Relaxed structures: P2/c InTaO4(010) on 4H SiC(11-20)

2 cells of InTaO4(010) on 1 of SiC(11-20), with [001] along [1-100]; the film is strained by +4.9% and +2.3% in the plane and −3.3% along its normal. The learned potential PET-MAD placed the film on the substrate, for up to three pairs of terminations. DFT then relaxed up to 6 Å on each side of the interface, with the rest of the substrate held and the rest of the film rigid, and the same atoms of each slab alone.

The interface (48 C, 16 In, 64 O, 48 Si and 16 Ta atoms), relaxed in r2SCAN+rVV10:
192
Lattice="5.3243 0 0 0 10.0628 0 0 0 53.76" pbc="T T F"
C 2.645 1.851 7.36
C 0.902 4.351 7.442
C 2.679 6.88 7.364
C 4.418 9.383 7.443
Si 2.85 0.123 7.602
Si 1.081 2.62 7.629
Si 2.468 5.153 7.605
Si 4.242 7.652 7.631
C 5.302 1.866 8.898
Si 3.545 2.509 8.851
C 3.55 4.388 8.896
Si 5.302 5.022 8.877
C 0.02 6.898 8.898
Si 1.777 7.544 8.852
C 1.769 9.423 8.895
Si 0.018 10.053 8.879
C 2.665 1.886 10.436
C 0.871 4.41 10.448
C 2.658 6.919 10.435
Si 0.885 2.518 10.466
Si 2.649 5.029 10.463
Si 4.438 7.549 10.467
C 4.45 9.441 10.451
Si 2.672 10.06 10.463
C 5.322 1.882 11.987
Si 3.547 2.513 11.98
C 3.547 4.406 11.984
Si 5.322 5.027 11.986
C 0.002 6.913 11.987
Si 1.776 7.545 11.98
C 1.777 9.437 11.984
Si 0.002 10.059 11.987
C 2.662 1.884 13.521
Si 0.887 2.515 13.521
C 0.887 4.407 13.521
Si 2.662 5.03 13.521
C 2.662 6.916 13.521
Si 4.437 7.546 13.521
C 4.437 9.438 13.521
Si 2.662 10.062 13.521
C 0 1.884 15.058
Si 3.549 2.515 15.058
C 3.549 4.407 15.058
Si 0 5.03 15.058
C 0 6.916 15.058
Si 1.775 7.546 15.058
C 1.775 9.438 15.058
Si 0 10.062 15.058
C 2.662 1.884 16.595
Si 0.887 2.515 16.595
C 0.887 4.407 16.595
Si 2.662 5.03 16.595
C 2.662 6.916 16.595
Si 4.437 7.546 16.595
C 4.437 9.438 16.595
Si 2.662 10.062 16.595
C 0 1.884 18.132
Si 3.549 2.515 18.132
C 3.549 4.407 18.132
Si 0 5.03 18.132
C 0 6.916 18.132
Si 1.775 7.546 18.132
C 1.775 9.438 18.132
Si 0 10.062 18.132
Si 2.668 -0.001 19.664
C 2.656 1.884 19.663
Si 0.881 2.513 19.682
C 0.885 4.407 19.67
Si 2.66 5.029 19.662
C 2.665 6.914 19.663
Si 4.441 7.545 19.678
C 4.444 9.439 19.676
C 5.309 1.883 21.233
Si 3.532 2.517 21.197
C 3.546 4.406 21.192
Si 5.319 5.028 21.204
C 0.001 6.918 21.228
Si 1.777 7.55 21.186
C 1.794 9.441 21.201
Si 0.015 10.06 21.213
Si 2.698 0.014 22.736
C 2.633 1.891 22.722
C 0.886 4.394 22.744
Si 2.651 5.022 22.725
C 2.68 6.905 22.712
Si 0.842 2.499 22.812
Si 4.439 7.551 22.797
C 4.469 9.445 22.77
Si 1.718 7.584 24.113
Si 3.484 2.536 24.243
C 3.58 4.391 24.202
Si 5.295 5.05 24.221
C 1.828 9.436 24.232
Si 0.1 0.003 24.272
C 0.009 6.911 24.315
C 5.234 1.868 24.424
O 2.405 2.063 25.445
O 0.64 4.393 25.617
O 2.123 7.089 25.657
O 4.839 9.275 25.669
In 2.892 0.036 26.144
In 2.858 5.165 26.069
Ta 0.706 2.596 26.488
Ta 0.331 7.635 26.562
O 4.429 1.556 27.011
O 4.238 6.476 27.071
O 2.255 3.706 27.359
O 1.789 8.836 27.421
O 1.74 1.405 27.922
O 4.996 3.611 28.095
O 1.529 6.44 28.052
O 4.654 8.629 28.13
Ta 3.399 2.53 28.568
Ta 3.144 7.492 28.668
In 0.686 9.995 29.25
In 0.726 4.951 29.359
O 4.149 1.127 29.648
O 4.065 6.213 29.69
O 2.588 3.724 29.818
O 2.467 8.764 29.858
O 1.495 1.177 31.022
O 5.226 3.796 31.025
O 1.495 6.209 31.022
O 5.226 8.827 31.025
In 3.357 5 31.345
In 3.357 10.031 31.345
Ta 0.697 2.485 32.158
Ta 0.697 7.516 32.158
O 4.355 1.438 32.548
O 4.355 6.47 32.548
O 2.363 3.531 32.551
O 2.363 8.563 32.551
O 1.693 1.436 33.739
O 5.025 3.531 33.74
O 1.693 6.467 33.739
O 5.025 8.562 33.74
Ta 3.359 2.485 34.131
Ta 3.359 7.517 34.131
In 0.695 5.001 34.945
In 0.695 10.032 34.945
O 4.158 1.175 35.264
O 2.564 3.795 35.266
O 4.158 6.207 35.264
O 2.564 8.826 35.266
O 1.495 1.177 36.615
O 5.226 3.796 36.618
O 1.495 6.209 36.615
O 5.226 8.827 36.618
In 3.357 5 36.937
In 3.357 10.031 36.937
Ta 0.697 2.485 37.751
Ta 0.697 7.516 37.751
O 4.355 1.438 38.141
O 2.363 3.531 38.144
O 4.355 6.47 38.141
O 2.363 8.563 38.144
O 1.693 1.436 39.332
O 5.025 3.531 39.333
O 1.693 6.467 39.332
O 5.025 8.562 39.333
Ta 3.359 2.485 39.724
Ta 3.359 7.517 39.724
In 0.695 5.001 40.538
In 0.695 10.032 40.538
O 4.158 1.175 40.857
O 2.564 3.795 40.859
O 4.158 6.207 40.857
O 2.564 8.826 40.859
O 1.495 1.177 42.195
O 5.224 3.795 42.194
O 1.495 6.208 42.195
O 5.224 8.827 42.194
In 3.357 5 42.539
In 3.357 10.031 42.539
Ta 0.696 2.485 43.305
Ta 0.696 7.516 43.305
O 4.371 1.441 43.716
O 2.345 3.531 43.719
O 4.371 6.472 43.716
O 2.345 8.562 43.719
O 1.734 1.422 44.907
O 4.981 3.552 44.906
O 1.734 6.453 44.907
O 4.981 8.583 44.906
Ta 3.358 2.487 45.388
Ta 3.358 7.519 45.388
In 0.693 5.003 45.901
In 0.693 10.034 45.901
O 4.363 1.271 46.421
O 2.354 3.705 46.421
O 4.363 6.302 46.421
O 2.354 8.736 46.421

The strained slab of P2/c InTaO4(010) alone (16 In, 64 O and 16 Ta atoms), relaxed in r2SCAN+rVV10:
96
Lattice="5.3243 0 0 0 10.0628 0 0 0 34.56" pbc="T T F"
O 1.224 6.779 6.665
O 1.657 1.248 6.832
O 4.7 9.029 6.826
O 0.657 3.951 7.004
In 3.129 0.082 7.619
In 2.267 5.307 7.611
Ta 0.257 7.81 7.851
Ta 0.846 2.435 8.009
O 4.003 6.625 8.258
O 4.452 1.504 8.381
O 2.596 3.487 8.51
O 1.967 8.675 8.55
O 1.595 6.311 9.482
O 1.867 1.373 9.571
O 4.776 8.615 9.625
O 5.171 3.478 9.698
Ta 3.494 2.548 10.045
Ta 3.192 7.482 9.997
In 0.7 10.03 10.778
In 0.687 4.994 10.865
O 4.203 1.117 11.137
O 4.082 6.21 11.084
O 2.6 3.782 11.181
O 2.45 8.773 11.18
O 1.486 1.176 12.483
O 5.217 3.795 12.486
O 1.486 6.207 12.483
O 5.217 8.826 12.486
In 3.349 4.999 12.805
In 3.349 10.03 12.805
Ta 0.689 2.483 13.619
Ta 0.689 7.515 13.619
O 4.346 1.437 14.009
O 2.355 3.53 14.012
O 4.346 6.468 14.009
O 2.355 8.562 14.012
O 1.684 1.435 15.2
O 5.017 3.53 15.201
O 1.684 6.466 15.2
O 5.017 8.561 15.201
Ta 3.351 2.484 15.592
Ta 3.351 7.515 15.592
In 0.686 5 16.406
In 0.686 10.031 16.406
O 4.149 1.174 16.725
O 2.555 3.794 16.727
O 4.149 6.205 16.725
O 2.555 8.825 16.727
O 1.486 1.176 18.076
O 5.217 3.795 18.079
O 1.486 6.207 18.076
O 5.217 8.826 18.079
In 3.349 4.999 18.398
In 3.349 10.03 18.398
Ta 0.689 2.483 19.212
Ta 0.689 7.515 19.212
O 4.346 1.437 19.602
O 2.355 3.53 19.605
O 4.346 6.468 19.602
O 2.355 8.562 19.605
O 1.684 1.435 20.793
O 5.017 3.53 20.794
O 1.684 6.466 20.793
O 5.017 8.561 20.794
Ta 3.351 2.484 21.185
Ta 3.351 7.515 21.185
In 0.686 5 21.999
In 0.686 10.031 21.999
O 4.149 1.174 22.318
O 2.555 3.794 22.32
O 4.149 6.205 22.318
O 2.555 8.825 22.32
O 1.487 1.175 23.656
O 5.216 3.794 23.655
O 1.487 6.207 23.656
O 5.216 8.825 23.655
In 3.349 4.999 24
In 3.349 10.03 24
Ta 0.687 2.484 24.766
Ta 0.687 7.515 24.766
O 4.363 1.439 25.177
O 2.336 3.53 25.18
O 4.363 6.471 25.177
O 2.336 8.561 25.18
O 1.726 1.421 26.368
O 4.973 3.551 26.367
O 1.726 6.452 26.368
O 4.973 8.582 26.367
Ta 3.349 2.486 26.849
Ta 3.349 7.518 26.849
In 0.685 5.002 27.362
In 0.685 10.033 27.362
O 4.354 1.27 27.882
O 2.346 3.704 27.882
O 4.354 6.301 27.882
O 2.346 8.735 27.882
